Relaxed point defects in LaRh4Ge6 (I-42m)

Each is one defect in a periodic cell, named by the atoms that it adds and removes. Nearby atoms may have rearranged, and its site needn't be the most stable one. Unless it was free, the lattice is the bulk crystal's, which may come from another functional.

One La vacancy (Ge30La4Rh20), relaxed in r2SCAN:
54
Lattice="-6.638 6.638 0 6.638 0 -8.9376 -3.319 -3.319 -13.4064" pbc="T T T"
Rh 1.199 -1.203 -21.553
Rh -1.203 1.199 -21.553
Ge 2.268 -2.271 -19.726
Ge -2.271 2.268 -19.726
Rh -4.517 2.121 -18.652
Ge 0.002 -3.301 -17.879
Ge -3.301 0.002 -17.879
La -0.011 -0.011 -17.865
Rh 2.152 -2.15 -17.08
Rh -2.15 2.152 -17.08
Ge -4.494 2.144 -16.146
Ge -2.152 4.486 -16.143
Ge -2.25 -2.25 -16.032
Ge 1.166 -1.164 -15.127
Ge -1.164 1.166 -15.127
Rh -1.174 -1.174 -14.216
Rh -5.478 1.16 -14.192
Rh 1.184 1.184 -14.212
Ge -3.322 -0.138 -13.403
Ge 3.316 -0.023 -13.405
Ge -6.776 3.316 -13.403
La -3.346 3.292 -13.401
Ge -0.023 3.316 -13.405
Rh 1.166 -1.195 -12.611
Rh -1.195 1.166 -12.611
Ge -1.179 -1.179 -11.702
Ge -5.511 1.127 -11.687
Ge 1.171 1.171 -11.701
Ge -1.069 5.569 -11.564
Ge -2.177 2.159 -10.66
Ge -4.479 4.461 -10.66
Rh -2.118 -2.118 -9.716
Rh -4.519 2.119 -9.74
Rh 2.159 2.159 -9.738
Rh -2.139 4.499 -9.742
La 0.038 0.038 -8.958
Ge -3.32 0 -8.943
Ge 3.458 0.002 -8.945
Ge -6.638 3.318 -8.943
Ge 0.002 3.458 -8.945
Rh -2.131 2.154 -8.152
Rh -4.484 4.507 -8.152
Ge -4.474 2.164 -7.225
Ge 2.18 2.18 -7.224
Ge -2.137 4.501 -7.232
Ge -1.146 1.161 -6.203
Ge -5.477 5.492 -6.203
Rh -1.18 -1.18 -5.255
Rh 1.187 1.187 -5.273
La -3.327 3.311 -4.453
Rh -1.179 1.185 -3.691
Rh -5.453 5.459 -3.691
Ge -2.119 2.126 -1.706
Ge -4.512 4.519 -1.706

One Rh vacancy (Ge30La5Rh19), relaxed in r2SCAN:
54
Lattice="-6.638 6.638 0 6.638 0 -8.9376 -3.319 -3.319 -13.4064" pbc="T T T"
Rh 1.21 -1.194 -21.529
Rh -1.194 1.21 -21.529
Ge 2.383 -2.042 -19.558
Ge -2.042 2.383 -19.558
Rh -4.441 2.197 -18.768
Ge -3.312 0.054 -17.894
Ge -6.584 3.326 -17.894
La 0.022 0.022 -17.83
Rh 2.139 -2.214 -16.974
Rh -2.214 2.139 -16.974
Ge -2.015 4.623 -16.358
Ge -4.547 2.091 -16.192
Ge -2.162 -2.162 -16.149
Ge 1.146 -1.185 -15.091
Ge -1.185 1.146 -15.091
Rh -1.202 -1.202 -14.16
Rh -5.485 1.153 -14.2
Rh 1.153 1.153 -14.209
La -3.29 3.348 -13.525
Ge -3.317 0.008 -13.377
Ge 3.309 -0.008 -13.417
Ge -6.63 3.321 -13.377
Ge -0.008 3.309 -13.417
Rh 1.124 -1.182 -12.558
Rh -1.182 1.124 -12.558
Ge -5.492 1.146 -11.675
Ge 1.173 1.173 -11.688
Ge -1.169 5.469 -11.718
Ge -1.373 -1.373 -11.526
Ge -2.213 2.136 -10.659
Ge -4.502 4.425 -10.659
Rh -2.156 4.482 -9.78
Rh -4.515 2.123 -9.726
Rh 2.158 2.158 -9.739
Ge -3.198 -0.167 -8.978
La -0.029 -0.029 -9.027
Ge -6.805 3.44 -8.978
La -0.029 6.609 -8.963
Ge 3.307 -0.01 -8.91
Ge -0.01 3.307 -8.91
Rh -2.148 2.167 -8.116
Rh -4.471 4.49 -8.116
Ge -4.518 2.12 -7.258
Ge -2.129 4.509 -7.261
Ge 2.185 2.185 -7.2
Ge -1.144 1.188 -6.185
Ge -5.45 5.494 -6.185
Rh -1.158 -1.158 -5.278
Rh 1.197 1.197 -5.247
La -3.332 3.306 -4.523
Rh -1.185 1.194 -3.673
Rh -5.444 5.453 -3.673
Ge -2.155 2.144 -1.714
Ge -4.494 4.483 -1.714

One Ge vacancy (Ge29La5Rh20), relaxed in r2SCAN:
54
Lattice="-6.638 6.638 0 6.638 0 -8.9376 -3.319 -3.319 -13.4064" pbc="T T T"
Rh 1.066 -1.201 -21.502
Rh -1.226 1.182 -21.509
Ge 2.142 -2.133 -19.593
Ge -2.172 2.177 -19.577
Rh -4.508 2.144 -18.664
Ge -0.006 -3.316 -17.865
Ge -3.322 0.005 -17.861
La 0.001 0.016 -17.848
Rh 2.165 -2.17 -17.071
Rh -2.154 2.139 -17.038
Ge -2.135 -2.119 -16.132
Ge -4.51 2.118 -16.13
Ge -2.148 4.469 -16.145
Ge 1.228 -1.196 -15.108
Ge -1.286 1.085 -15.051
Rh -1.051 -1.187 -14.23
Rh 1.214 1.135 -14.242
Rh -5.584 1.189 -14.222
La -3.324 -3.204 -13.392
Ge 3.348 -0.031 -13.375
La -3.309 3.206 -13.393
Ge -6.636 3.321 -13.376
Ge 0.039 3.293 -13.406
Rh 1.223 -1.173 -12.576
Rh -1.065 1.193 -12.569
Ge -1.274 -1.084 -11.752
Ge -5.366 1.077 -11.744
Ge 1.224 1.17 -11.704
Ge -1.16 5.478 -11.671
Ge -2.137 2.133 -10.657
Ge -4.462 4.461 -10.654
Rh -2.132 -2.125 -9.751
Rh -4.494 2.124 -9.756
Rh 2.115 2.187 -9.755
Rh -2.138 4.509 -9.722
La 0.002 0.004 -8.98
Ge -6.641 3.314 -8.957
Ge -3.32 -0.005 -8.939
Ge 3.284 0.022 -8.933
Ge -0.018 3.352 -8.932
Rh -2.141 2.144 -8.129
Rh -4.495 4.492 -8.133
Ge -4.485 2.143 -7.234
Ge 2.108 2.172 -7.209
Ge -2.16 4.494 -7.214
Ge -1.163 1.153 -6.173
Ge -5.487 5.48 -6.188
Rh -1.179 -1.2 -5.257
Rh 1.168 1.181 -5.254
La -3.319 3.299 -4.441
Rh -5.473 5.48 -3.669
Rh -1.174 1.184 -3.632
Ge -4.539 4.515 -1.702
Ge -2.032 2.236 -1.641
